Relaxed crystal structures

LaPa7O19 (P-6c2), relaxed in r2SCAN:
{"group": "P-6c2", "cell": {"a": 6.853, "c": 21.026}, "sites": [["La", "2a", 0, 0, 0], ["Pa", "2c", "1/3", "2/3", 0], ["Pa", "12l", 0.022, 0.334, 0.1506], ["O", "4g", 0, 0, 0.1227], ["O", "4h", "1/3", "2/3", 0.1341], ["O", "6k", 0.0535, 0.3267, 0.25], ["O", "12l", 0.0576, 0.3638, 0.0481], ["O", "12l", 0.4012, 0.07, 0.6551]]}

LaPa6TaO19 (P-6c2), no spin, relaxed in r2SCAN:
{"group": "P-6c2", "cell": {"a": 6.787, "c": 21.215}, "sites": [["La", "2a", 0, 0, 0], ["Ta", "2c", "1/3", "2/3", 0], ["Pa", "12l", 0.0275, 0.3361, 0.1522], ["O", "4g", 0, 0, 0.1172], ["O", "4h", "1/3", "2/3", 0.1707], ["O", "6k", 0.0137, 0.2819, 0.25], ["O", "12l", 0.1049, 0.4018, 0.0516], ["O", "12l", 0.4017, 0.0713, 0.6501]]}

LaPa7O19 (R3m), relaxed in r2SCAN:
{"group": "R3m", "cell": {"a": 3.884, "c": 85.403}, "sites": [["La", "3a", 0, 0, -0.001], ["Pa", "3a", 0, 0, 0.371], ["Pa", "3a", 0, 0, 0.7413], ["Pa", "3a", 0, 0, 0.7903], ["Pa", "3a", 0, 0, 0.1605], ["Pa", "3a", 0, 0, 0.2095], ["Pa", "3a", 0, 0, 0.5797], ["Pa", "3a", 0, 0, 0.6287], ["O", "3a", 0, 0, 0.7651], ["O", "3a", 0, 0, 0.1843], ["O", "3a", 0, 0, 0.6035], ["O", "3a", 0, 0, 0.3468], ["O", "3a", 0, 0, 0.6561], ["O", "3a", 0, 0, 0.0317], ["O", "3a", 0, 0, 0.7136], ["O", "3a", 0, 0, 0.3975], ["O", "3a", 0, 0, 0.0785], ["O", "3a", 0, 0, 0.4521], ["O", "3a", 0, 0, 0.133], ["O", "3a", 0, 0, 0.8166], ["O", "3a", 0, 0, 0.4977], ["O", "3a", 0, 0, 0.8713], ["O", "3a", 0, 0, 0.5522], ["O", "3a", 0, 0, 0.2358], ["O", "3a", 0, 0, 0.9169], ["O", "3a", 0, 0, 0.2905], ["O", "3a", 0, 0, 0.9707]]}

LaPa7O19 (R3m), relaxed in HSEsol:
{"group": "R3m", "cell": {"a": 3.841, "c": 84.465}, "sites": [["La", "3a", 0, 0, -0.001], ["Pa", "3a", 0, 0, 0.371], ["Pa", "3a", 0, 0, 0.7413], ["Pa", "3a", 0, 0, 0.7903], ["Pa", "3a", 0, 0, 0.1605], ["Pa", "3a", 0, 0, 0.2095], ["Pa", "3a", 0, 0, 0.5797], ["Pa", "3a", 0, 0, 0.6287], ["O", "3a", 0, 0, 0.7651], ["O", "3a", 0, 0, 0.1843], ["O", "3a", 0, 0, 0.6035], ["O", "3a", 0, 0, 0.3468], ["O", "3a", 0, 0, 0.6561], ["O", "3a", 0, 0, 0.0317], ["O", "3a", 0, 0, 0.7136], ["O", "3a", 0, 0, 0.3974], ["O", "3a", 0, 0, 0.0784], ["O", "3a", 0, 0, 0.4522], ["O", "3a", 0, 0, 0.133], ["O", "3a", 0, 0, 0.8166], ["O", "3a", 0, 0, 0.4976], ["O", "3a", 0, 0, 0.8714], ["O", "3a", 0, 0, 0.5522], ["O", "3a", 0, 0, 0.2358], ["O", "3a", 0, 0, 0.9168], ["O", "3a", 0, 0, 0.2906], ["O", "3a", 0, 0, 0.9708]]}

AlSb7O19 (C2), relaxed in r2SCAN:
{"group": "C2", "cell": {"a": 47.664, "b": 4.756, "c": 5.433, "beta": 98.77}, "sites": [["Al", "4c", 0.0913, 0.25, 0.3868], ["Sb", "4c", 0.0913, 0.7482, 0.8869], ["Sb", "4c", 0.0362, 0.2315, 1.0064], ["Sb", "4c", 0.0359, 0.7491, 0.4955], ["Sb", "4c", 0.1465, 0.2654, 0.7665], ["Sb", "4c", 0.1469, 0.75, 0.2771], ["Sb", "4c", 0.2203, 0.2622, 0.8666], ["Sb", "4c", 0.2204, 0.7529, 0.3663], ["O", "2a", 0, 0.4131, 0], ["O", "2b", 0, 0.5669, 0.5], ["O", "4c", 0.0261, 0.903, 0.1743], ["O", "4c", 0.0268, 0.0737, 0.6815], ["O", "4c", 0.0531, 0.5649, 0.8297], ["O", "4c", 0.0542, 0.4195, 0.3301], ["O", "4c", 0.077, 0.9198, 0.5626], ["O", "4c", 0.0775, 0.0791, 0.0723], ["O", "4c", 0.1056, 0.5796, 0.212], ["O", "4c", 0.1051, 0.4175, 0.7018], ["O", "4c", 0.1297, 0.9327, 0.9441], ["O", "4c", 0.1286, 0.0792, 0.4433], ["O", "4c", 0.1559, 0.5961, 0.5986], ["O", "4c", 0.1551, 0.4235, 0.0909], ["O", "4c", 0.1833, 0.0934, 0.7744], ["O", "4c", 0.1834, 0.9219, 0.2751], ["O", "4c", 0.2123, 0.4202, 1.1685], ["O", "4c", 0.2125, 0.595, 0.6682], ["O", "4c", 0.2372, 1.0891, 0.582], ["O", "4c", 0.2372, -0.0737, 0.0815]]}

AlSb7O19 (C2), no spin, relaxed in r2SCAN:
{"group": "C2", "cell": {"a": 46.862, "b": 4.752, "c": 5.439, "beta": 92.92}, "sites": [["Al", "4c", 0.0919, 0.2483, 0.3048], ["Sb", "4c", 0.0919, 0.7485, 0.8049], ["Sb", "4c", 0.0364, 0.2311, 0.9741], ["Sb", "4c", 0.0361, 0.7487, 0.4633], ["Sb", "4c", 0.1474, 0.266, 0.6355], ["Sb", "4c", 0.1478, 0.7481, 0.1462], ["Sb", "4c", 0.2203, 0.2644, 0.58], ["Sb", "4c", 0.2203, 0.75, 0.0799], ["O", "2a", 0, 0.4131, 0], ["O", "2b", 0, 0.5661, 0.5], ["O", "4c", 0.0263, 0.9027, 0.1513], ["O", "4c", 0.027, 0.073, 0.658], ["O", "4c", 0.0535, 0.564, 0.7818], ["O", "4c", 0.0546, 0.4193, 0.2813], ["O", "4c", 0.0774, 0.9199, 0.4937], ["O", "4c", 0.078, 0.0781, 0.0028], ["O", "4c", 0.1065, 0.577, 0.116], ["O", "4c", 0.1059, 0.4191, 0.6066], ["O", "4c", 0.1304, 0.9329, 0.8278], ["O", "4c", 0.1292, 0.0775, 0.3283], ["O", "4c", 0.1578, 0.5937, 0.458], ["O", "4c", 0.1569, 0.4241, 0.9514], ["O", "4c", 0.1838, 0.0846, 0.6097], ["O", "4c", 0.1839, 0.9299, 0.1096], ["O", "4c", 0.2112, 0.5939, 0.7648], ["O", "4c", 0.2111, 0.4207, 0.2647], ["O", "4c", 0.2375, 0.9277, 0.3949], ["O", "4c", 0.2375, 0.0867, 0.8948]]}

BiSb7O19 (Pc), relaxed in r2SCAN:
{"group": "Pc", "cell": {"a": 24.337, "b": 4.841, "c": 5.452, "beta": 91.66}, "sites": [["Bi", "2a", 0.0046, 0.256, -0.0004], ["Sb", "2a", 0.1189, 0.2505, 0.6078], ["Sb", "2a", 0.2595, 0.2599, 0.5445], ["Sb", "2a", 0.3726, 0.2397, 0.8745], ["Sb", "2a", 0.5125, 0.2402, 0.8], ["Sb", "2a", 0.6257, 0.26, 0.13], ["Sb", "2a", 0.7654, 0.2606, 0.0538], ["Sb", "2a", 0.8788, 0.2476, 0.3838], ["O", "2a", 0.039, 0.382, 0.6456], ["O", "2a", 0.0851, 0.9445, 0.8106], ["O", "2a", 0.1346, 0.5781, 0.4243], ["O", "2a", 0.1907, 0.0806, 0.5836], ["O", "2a", 0.2428, 0.5851, 0.7316], ["O", "2a", 0.2932, 0.9217, 0.3541], ["O", "2a", 0.3412, 0.5784, 0.0624], ["O", "2a", 0.3924, 0.9199, 0.6835], ["O", "2a", 0.4433, 0.4177, 0.8396], ["O", "2a", 0.4967, 0.9126, 0.9856], ["O", "2a", 0.5461, 0.5789, 0.6097], ["O", "2a", 0.5944, 0.9208, 0.3175], ["O", "2a", 0.6452, 0.5803, 0.9393], ["O", "2a", 0.6965, 0.0813, 0.0958], ["O", "2a", 0.7489, 0.5869, 0.2398], ["O", "2a", 0.8004, 0.9249, 0.8608], ["O", "2a", 0.8457, 0.5792, 0.5684], ["O", "2a", 0.9025, 0.9343, 0.1828], ["O", "2a", 0.9477, 0.4166, 0.329]]}

LaTa7O19 (Amm2), relaxed in r2SCAN:
{"group": "Amm2", "cell": {"a": 3.833, "b": 14.939, "c": 11.957}, "sites": [["La", "2b", 0.5, 0, 0.2675], ["Ta", "2a", 0, 0, 0.7794], ["Ta", "4d", 0, 0.279, 0.2312], ["Ta", "4d", 0, 0.1243, 0.0211], ["Ta", "4d", 0, 0.3768, -0.0162], ["O", "2b", 0.5, 0, 0.7823], ["O", "4e", 0.5, 0.263, 0.2182], ["O", "4e", 0.5, 0.1331, 0.0099], ["O", "4e", 0.5, 0.3963, 0.968], ["O", "2a", 0, 0, 0.9601], ["O", "2a", 0, 0, 0.4005], ["O", "4d", 0, 0.2573, 0.0606], ["O", "4d", 0, 0.0873, 0.1704], ["O", "4d", 0, 0.4086, 0.1472], ["O", "4d", 0, 0.1916, 0.3507], ["O", "4d", 0, 0.3704, 0.3433]]}
